Relaxed crystal structures

YMg7 (P-6m2), relaxed in r2SCAN:
{"group": "P-6m2", "cell": {"a": 6.604, "c": 5.146}, "sites": [["Y", "1a", 0, 0, 0], ["Mg", "1d", "1/3", "2/3", 0.5], ["Mg", "3j", 0.5038, 0.4962, 0], ["Mg", "3k", 0.8297, 0.1703, 0.5]]}

Y2Mg17 (R-3m), relaxed in r2SCAN:
{"group": "R-3m", "cell": {"a": 10.183, "c": 15.167}, "sites": [["Y", "6c", 0, 0, 0.3294], ["Mg", "6c", 0, 0, 0.0992], ["Mg", "9d", 0.5, 0, 0.5], ["Mg", "18f", 0.3044, 0, 0], ["Mg", "18h", 0.4961, 0.5039, 0.1522]]}

Li6Y2Mg11 (R-3m), relaxed in r2SCAN:
{"group": "R-3m", "cell": {"a": 10.279, "c": 14.098}, "sites": [["Y", "6c", 0, 0, 0.3476], ["Mg", "6c", 0, 0, 0.1052], ["Mg", "9d", 0.5, 0, 0.5], ["Li", "18f", 0.2837, 0, 0], ["Mg", "18h", 0.4988, 0.5012, 0.137]]}

YMg9 (P-6m2), relaxed in r2SCAN:
{"group": "P-6m2", "cell": {"a": 3.247, "c": 26.017}, "sites": [["Y", "1a", 0, 0, 0], ["Mg", "2h", "1/3", "2/3", 0.1091], ["Mg", "2g", 0, 0, 0.2074], ["Mg", "2h", "1/3", "2/3", 0.3051], ["Mg", "2g", 0, 0, 0.4026], ["Mg", "1d", "1/3", "2/3", 0.5]]}

YMg9 (R-3m), relaxed in r2SCAN:
{"group": "R-3m", "cell": {"a": 3.241, "c": 78.294}, "sites": [["Y", "3a", 0, 0, 0], ["Mg", "6c", 0, 0, 0.3697], ["Mg", "6c", 0, 0, 0.0691], ["Mg", "6c", 0, 0, 0.435], ["Mg", "6c", 0, 0, 0.1341], ["Mg", "3b", 0, 0, 0.5]]}

LiYMg8 (P3m1), relaxed in r2SCAN:
{"group": "P3m1", "cell": {"a": 3.241, "c": 26.048}, "sites": [["Y", "1a", 0, 0, 0], ["Li", "1b", "1/3", "2/3", 0.1111], ["Mg", "1a", 0, 0, 0.2068], ["Mg", "1b", "1/3", "2/3", 0.3052], ["Mg", "1a", 0, 0, 0.4029], ["Mg", "1b", "1/3", "2/3", 0.5005], ["Mg", "1a", 0, 0, 0.5981], ["Mg", "1b", "1/3", "2/3", 0.6958], ["Mg", "1a", 0, 0, 0.7937], ["Mg", "1b", "1/3", "2/3", 0.8926]]}

YMg7Zr2 (P-6m2), relaxed in r2SCAN:
{"group": "P-6m2", "cell": {"a": 3.174, "c": 26.858}, "sites": [["Y", "1a", 0, 0, 0], ["Mg", "2h", "1/3", "2/3", 0.1085], ["Zr", "2g", 0, 0, 0.2096], ["Mg", "2h", "1/3", "2/3", 0.3079], ["Mg", "2g", 0, 0, 0.4044], ["Mg", "1d", "1/3", "2/3", 0.5]]}

Mg4Zr (P-6m2), relaxed in r2SCAN:
{"group": "P-6m2", "cell": {"a": 3.135, "c": 26.277}, "sites": [["Mg", "1a", 0, 0, 0], ["Mg", "2h", "1/3", "2/3", 0.0998], ["Zr", "2g", 0, 0, 0.2017], ["Mg", "2h", "1/3", "2/3", 0.303], ["Mg", "2g", 0, 0, 0.402], ["Mg", "1d", "1/3", "2/3", 0.5]]}

YMg9 (Cmmm), relaxed in r2SCAN:
{"group": "Cmmm", "cell": {"a": 4.704, "b": 21.649, "c": 4.651}, "sites": [["Y", "2a", 0, 0, 0], ["Mg", "2c", 0.5, 0, 0.5], ["Mg", "4i", 0, 0.1998, 0], ["Mg", "4i", 0, 0.3946, 0], ["Mg", "4j", 0, 0.1069, 0.5], ["Mg", "4j", 0, 0.2955, 0.5]]}
